Relaxed structures: F-43m HoAuSn(110) on I-42d CuInSe2(110)

3 cells of HoAuSn(110) on 2 of CuInSe2(110), with [1-1-2] along [1-10]; the film is strained by +1.0% and +0.7% in the plane and −0.7% along its normal. The learned potential PET-MAD placed the film on the substrate, for up to three pairs of terminations. DFT then relaxed up to 6 Å on each side of the interface, with the rest of the substrate held and the rest of the film rigid, and the same atoms of each slab alone.

The interface (30 Au, 22 Cu, 30 Ho, 22 In, 44 Se and 30 Sn atoms), relaxed in r2SCAN+rVV10:
178
Lattice="4.7131 6.689 0 -9.4933 6.689 0 0 0 57.6" pbc="T T F"
Se -6.941 7.616 6.778
Se 0.162 7.616 6.778
Se -2.388 4.078 6.945
Se -4.778 10.767 6.945
In -9.012 6.515 7.649
In -1.908 6.515 7.649
Cu -6.826 9.763 7.666
Cu 0.277 9.763 7.666
Cu -6.184 6.815 8.887
Cu 0.919 6.815 8.887
Se -5.91 4.343 8.99
Se 1.193 4.343 8.99
In -1.187 3.265 9.091
In -3.577 9.954 9.091
Se -3.761 7.378 9.222
Se 3.342 7.378 9.222
Se -7.209 7.451 10.991
Se -0.106 7.451 10.991
In -4.744 3.377 11.114
In 2.359 3.377 11.114
Cu -2.399 6.683 11.097
Cu 4.705 6.683 11.097
Se -2.302 4.273 11.248
Se -4.692 10.962 11.248
Se -1.115 0.937 13.039
Se -3.506 7.626 13.039
Cu -1.195 3.345 13.162
In -5.942 6.689 13.162
In 1.161 6.689 13.162
Cu -3.585 10.034 13.162
Se 1.099 4.08 13.286
Se -1.291 10.769 13.286
Se -2.453 4.08 15.084
Se -4.843 10.769 15.084
In 0 0 15.208
Cu -4.747 3.344 15.208
Cu 2.357 3.344 15.208
In -2.39 6.689 15.208
Se -7.057 7.626 15.331
Se 0.046 7.626 15.331
Se -5.862 4.282 17.13
Se 1.241 4.282 17.13
In -1.195 3.345 17.253
Cu -5.942 6.689 17.253
Cu 1.161 6.689 17.253
In -3.585 10.034 17.253
Se -3.648 7.424 17.377
Se 3.455 7.424 17.377
Se -7.199 7.424 19.176
Se -0.096 7.424 19.176
Cu 0 0 19.299
In -4.747 3.344 19.299
In 2.357 3.344 19.299
Cu -2.39 6.689 19.299
Se -2.31 4.282 19.423
Se -4.701 10.971 19.423
Se -1.115 0.937 21.221
Se -3.506 7.626 21.221
Cu -1.195 3.345 21.345
In -5.942 6.689 21.345
In 1.161 6.689 21.345
Cu -3.585 10.034 21.345
Se 1.099 4.08 21.468
Se -1.291 10.769 21.468
Se -2.531 4.068 23.218
Se -4.904 10.821 23.194
Cu -7.112 9.886 23.293
In -0.023 0.059 23.424
In -2.349 6.671 23.367
Cu -0.108 9.975 23.445
Se -7.011 7.523 23.585
Se 0.102 7.552 23.576
Se 1.151 4.193 25.087
In -3.466 10.104 25.21
In -1.34 3.424 25.45
Se -5.768 4.121 25.506
Cu -5.829 6.527 25.463
Se -3.626 7.53 25.507
Se 3.504 7.495 25.637
Cu 1.236 6.579 25.738
In 0.066 8.547 27.013
In 2.091 3.184 27.289
Se -2.829 4.656 27.267
Se -4.785 11.078 27.32
Cu -2.251 7.021 27.414
Se -6.955 7.006 27.575
Cu 0.009 0.249 27.694
Se 1.016 5.753 28.241
Ho -6.176 4.991 29.421
Sn -1.265 1.643 29.524
Au -3.753 3.182 29.519
Ho -1.326 5.02 29.547
Sn -1.562 8.322 29.532
Ho 3.349 5.187 29.621
Au -3.799 9.973 29.701
Au 1.013 3.314 29.803
Sn -6.11 8.457 29.824
Sn -3.767 4.953 31.839
Ho 0.974 8.324 31.846
Au -6.139 6.572 31.884
Au -1.384 6.647 31.944
Sn -3.795 11.676 31.939
Ho 0.964 1.583 32.004
Sn 0.991 5.001 32.018
Au 3.316 6.693 31.994
Ho -3.752 8.278 31.963
Sn -1.382 1.627 34.263
Au -3.753 3.295 34.266
Au 0.982 3.295 34.266
Ho -6.124 4.952 34.265
Ho -1.389 4.952 34.265
Ho 3.347 4.952 34.265
Sn -6.14 8.316 34.263
Sn -1.404 8.315 34.263
Au -3.776 9.985 34.266
Ho 0.99 1.608 36.597
Sn -3.761 4.971 36.595
Sn 0.975 4.971 36.595
Au -6.132 6.64 36.597
Au -1.397 6.64 36.597
Au 3.339 6.64 36.597
Ho -3.768 8.297 36.597
Ho 0.968 8.297 36.597
Sn -3.783 11.66 36.595
Sn -1.382 1.627 38.926
Au -3.753 3.295 38.929
Au 0.982 3.295 38.929
Ho -6.124 4.952 38.928
Ho -1.389 4.952 38.928
Ho 3.347 4.952 38.928
Sn -6.14 8.316 38.926
Sn -1.404 8.315 38.926
Au -3.776 9.985 38.929
Ho 0.99 1.608 41.259
Sn -3.761 4.971 41.257
Sn 0.975 4.971 41.257
Au -6.132 6.64 41.26
Au -1.397 6.64 41.26
Au 3.339 6.64 41.26
Ho -3.768 8.297 41.259
Ho 0.968 8.297 41.259
Sn -3.783 11.66 41.257
Sn -1.382 1.627 43.589
Au -3.753 3.295 43.591
Au 0.982 3.295 43.591
Ho -6.124 4.952 43.591
Ho -1.389 4.952 43.591
Ho 3.347 4.952 43.591
Sn -6.14 8.316 43.589
Sn -1.404 8.315 43.589
Au -3.776 9.985 43.591
Ho 0.99 1.608 45.922
Sn -3.761 4.971 45.92
Sn 0.975 4.971 45.92
Au -6.132 6.64 45.923
Au -1.397 6.64 45.923
Au 3.339 6.64 45.923
Ho -3.768 8.297 45.922
Ho 0.968 8.297 45.922
Sn -3.783 11.66 45.92
Sn -1.382 1.655 48.288
Au -3.755 3.324 48.265
Au 0.98 3.324 48.265
Ho -6.125 4.976 48.301
Ho -1.39 4.976 48.301
Ho 3.346 4.976 48.301
Sn -6.14 8.344 48.288
Sn -1.404 8.344 48.288
Au -3.778 10.013 48.265
Ho 0.989 1.637 50.598
Au -6.135 6.529 50.618
Au -1.399 6.529 50.618
Au 3.336 6.529 50.618
Ho -3.769 8.326 50.598
Ho 0.967 8.326 50.598
Sn -3.766 4.951 50.783
Sn 0.969 4.951 50.783
Sn -3.788 11.64 50.783

The strained slab of F-43m HoAuSn(110) alone (30 Au, 30 Ho and 30 Sn atoms), relaxed in r2SCAN+rVV10:
90
Lattice="4.7131 6.689 0 -9.4933 6.689 0 0 0 34.56" pbc="T T F"
Sn -1.378 1.524 6.648
Sn -6.136 8.213 6.648
Sn -1.4 8.213 6.648
Au -3.753 3.171 6.927
Au 0.982 3.171 6.927
Ho -6.12 4.893 6.853
Ho -1.384 4.893 6.853
Ho 3.351 4.893 6.853
Au -3.775 9.86 6.927
Ho 1.002 1.551 9.13
Sn -3.751 4.945 9.119
Sn 0.985 4.945 9.119
Au -6.12 6.577 9.14
Au -1.384 6.577 9.14
Au 3.351 6.577 9.14
Ho -3.756 8.24 9.13
Ho 0.98 8.24 9.13
Sn -3.773 11.634 9.119
Sn -1.369 1.58 11.458
Au -3.74 3.249 11.46
Au 0.995 3.249 11.46
Ho -6.111 4.906 11.46
Ho -1.376 4.906 11.46
Ho 3.36 4.906 11.46
Sn -6.127 8.269 11.458
Sn -1.391 8.269 11.458
Au -3.763 9.938 11.46
Ho 1.003 1.562 13.791
Sn -3.748 4.925 13.789
Sn 0.987 4.925 13.789
Au -6.119 6.594 13.792
Au -1.384 6.594 13.792
Au 3.352 6.594 13.792
Ho -3.755 8.251 13.791
Ho 0.981 8.251 13.791
Sn -3.77 11.614 13.789
Sn -1.369 1.58 16.121
Au -3.74 3.249 16.123
Au 0.995 3.249 16.123
Ho -6.111 4.906 16.123
Ho -1.376 4.906 16.123
Ho 3.36 4.906 16.123
Sn -6.127 8.269 16.121
Sn -1.391 8.269 16.121
Au -3.763 9.938 16.123
Ho 1.003 1.562 18.454
Sn -3.748 4.925 18.452
Sn 0.987 4.925 18.452
Au -6.119 6.594 18.454
Au -1.384 6.594 18.454
Au 3.352 6.594 18.454
Ho -3.755 8.251 18.454
Ho 0.981 8.251 18.454
Sn -3.77 11.614 18.452
Sn -1.369 1.58 20.783
Au -3.74 3.249 20.786
Au 0.995 3.249 20.786
Ho -6.111 4.906 20.785
Ho -1.376 4.906 20.785
Ho 3.36 4.906 20.785
Sn -6.127 8.269 20.783
Sn -1.391 8.269 20.783
Au -3.763 9.938 20.786
Ho 1.003 1.562 23.116
Sn -3.748 4.925 23.114
Sn 0.987 4.925 23.114
Au -6.119 6.594 23.117
Au -1.384 6.594 23.117
Au 3.352 6.594 23.117
Ho -3.755 8.251 23.116
Ho 0.981 8.251 23.116
Sn -3.77 11.614 23.114
Sn -1.369 1.609 25.482
Au -3.743 3.278 25.459
Au 0.993 3.278 25.459
Ho -6.112 4.93 25.495
Ho -1.377 4.93 25.495
Ho 3.359 4.93 25.495
Sn -6.127 8.298 25.482
Sn -1.392 8.298 25.482
Au -3.765 9.967 25.459
Ho 1.002 1.591 27.793
Au -6.122 6.483 27.813
Au -1.387 6.483 27.813
Au 3.349 6.483 27.813
Ho -3.756 8.28 27.793
Ho 0.98 8.28 27.793
Sn -3.753 4.905 27.977
Sn 0.982 4.905 27.977
Sn -3.776 11.594 27.977
